Relaxed structures from a DFT study of these cases:
- (1-ethyl-1,4-cyclohexadiene)(ethylbenzene)ruthenium adsorbed on amorphous WO3 with 4.1 OH per nm² (a model of tungsten's native oxide)
- the reaction O-H* + Ru(PhEt)(Et-chd) → O-Ru(Et-chd)(PhEt·H)* (Ru(PhEt)(Et-chd) = (1-ethyl-1,4-cyclohexadiene)(ethylbenzene)ruthenium) on amorphous WO3 with 4.1 OH per nm² (a model of tungsten's native oxide)
- the reaction Ru(PhEt)(Et-chd) → Ru(PhEt)* + Et-chd (Ru(PhEt)(Et-chd) = (1-ethyl-1,4-cyclohexadiene)(ethylbenzene)ruthenium) on amorphous WO3 with 4.1 OH per nm² (a model of tungsten's native oxide)
- the reaction O-H* + Ru(PhEt)(Et-chd) → O-Ru(PhEt)(Et-chd·H)* (Ru(PhEt)(Et-chd) = (1-ethyl-1,4-cyclohexadiene)(ethylbenzene)ruthenium) on amorphous WO3 with 4.1 OH per nm² (a model of tungsten's native oxide)
- the reaction Ru(PhEt)(Et-chd) → C16H21Ru* + H* (by C-H scission; Ru(PhEt)(Et-chd) = (1-ethyl-1,4-cyclohexadiene)(ethylbenzene)ruthenium) on amorphous WO3 with 4.1 OH per nm² (a model of tungsten's native oxide)

They can include metastable forms and reference structures, such as a clean host or a free molecule. Learned potentials proposed many of the starting structures, and made any amorphous part.

A slab (C16H28O75RuW24), relaxed in r2SCAN+rVV10 with the first 41 atoms held:
144
Lattice="13 0 0 -6.5 11.2583 0 0 0 35" pbc="T T F"
O 9.265 6.312 6
O 4.03 7.802 6.834
O 5.083 1.396 6.901
O 6.802 7.093 6.996
W 8.525 6.497 7.505
O 9.619 2.319 7.848
W 5.19 7.299 7.954
O -4.59 11.031 8.09
O 8.461 4.839 8.161
O -3.351 7.589 8.39
W 5.209 1.922 8.495
O -0.436 8.037 8.541
O 4.078 3.421 8.591
O 6.772 2.964 8.651
O 0 2.267 8.779
O 4.562 5.848 8.786
O 1.914 5.646 9.039
W 8.707 3.062 9.056
O 5.324 8.605 9.173
O 6.236 0.538 9.312
O -2.498 9.727 9.434
O 3.776 1.086 9.534
O 7.17 6.813 9.628
W -1.751 8.041 9.59
W 3.143 4.679 9.686
W -3.952 10.958 9.659
O -5.116 9.355 10.006
O -2.032 6.262 10.066
O 8.383 1.628 10.191
O 9.856 3.882 10.182
O 2.038 3.284 10.321
W 0.402 2.379 10.408
O 1.269 0.734 10.642
W 6.707 8.163 10.662
O -0.513 4.042 10.75
W 7.045 0.512 11.014
O 11.819 1.503 11.228
O 2.555 7.682 11.188
O 1.342 10.29 11.179
O 3.686 5.254 11.291
O -0.996 8.367 11.286
O 5.687 9.835 11.321
W -1.924 4.937 11.442
O 5.277 7.295 11.646
O 5.374 0.183 11.749
O -3.504 10.39 11.779
O 9.24 5.735 12.034
O 7.743 7.899 12.219
W 5.128 11.238 12.225
W 3.581 7.016 12.349
O -1.003 6.113 12.443
O 7.243 1.662 12.52
O 3.252 1.687 12.65
O 3.474 10.956 12.725
O 10.635 3.743 12.784
W 3.887 0.138 12.941
O 0.636 2.839 12.871
W -0.714 8.157 13.171
O 1.002 8.678 13.347
W 8.742 6.81 13.36
O -2.713 7.688 13.429
O 2.371 6 13.489
O 3.583 8.427 13.573
O -1.381 9.692 13.666
O 6.128 11.215 13.676
O 7.25 5.864 14.041
O 4.655 5.809 14.09
O 5.315 0.908 14.259
W 6.809 1.88 14.334
O 8.621 2.895 14.329
O 6.085 3.467 14.399
W 2.422 9.763 14.421
O 1.439 11.247 14.439
O -3.743 10.897 14.503
W 0.714 3.253 14.551
O 10.94 1.764 14.67
W 10.15 3.713 14.687
O 9.682 5.458 14.656
O 2.597 3.487 14.75
O -0.906 4.075 14.803
O -0.561 7.17 14.833
O 8.235 8.182 14.91
H -1.368 6.676 15.045
W 3.09 5.298 15.106
O 3.981 10.453 15.334
H 0.492 5.802 15.417
O 0.429 1.77 15.501
W 6.093 5.454 15.453
O 1.11 5.047 15.56
W -4.655 9.807 15.626
W 11.763 0.501 15.656
O 1.848 8.968 15.836
O 6.722 10.474 16.122
O 7.147 1.802 16.228
O 4.454 4.658 16.191
O 2.904 6.725 16.235
H 2.341 7.549 16.179
O 6.065 6.947 16.261
H 3.923 1.125 16.404
O 10.145 3.496 16.547
H -0.953 10.573 16.47
O 7.201 4.53 16.629
H 7.405 0.979 16.657
H 7.338 3.558 16.653
H -2.615 6.487 16.926
H 10.53 2.746 17.039
O -3.672 9.705 17.05
O 11.346 1.038 17.232
H 4.666 2.39 17.349
C 4.065 1.474 17.43
H 2.23 2.619 17.483
H -1.196 5.663 17.595
C -0.893 10.688 17.552
C -1.907 6.476 17.76
H -1.367 7.43 17.753
H 0.559 9.115 17.803
H 7.899 6.57 17.955
H 2.047 0.963 18.073
C 2.717 1.827 18.053
C 4.874 0.463 18.195
H 6.259 8.387 18.247
C 0.212 9.998 18.335
H 1.1 10.627 18.532
C 8.126 7.401 18.614
Ru -2.46 9.805 18.674
C 7.203 8.43 18.775
H 9.806 5.336 19.05
H 2.823 2.184 19.079
C -2.666 6.294 19.077
C -3.655 7.404 19.298
C 5.295 0.766 19.623
C -5.493 9.514 19.592
C -0.545 9.62 19.587
H 6.287 1.245 19.691
H 6.808 10.336 19.69
H -1.959 6.257 19.911
H 4.579 1.433 20.104
H -0.323 8.688 20.099
C -3.383 8.453 20.211
C -1.264 10.643 20.234
C -4.29 9.54 20.302
H -2.6 8.325 20.951
H -4.115 10.322 21.031
H -1.604 10.515 21.257
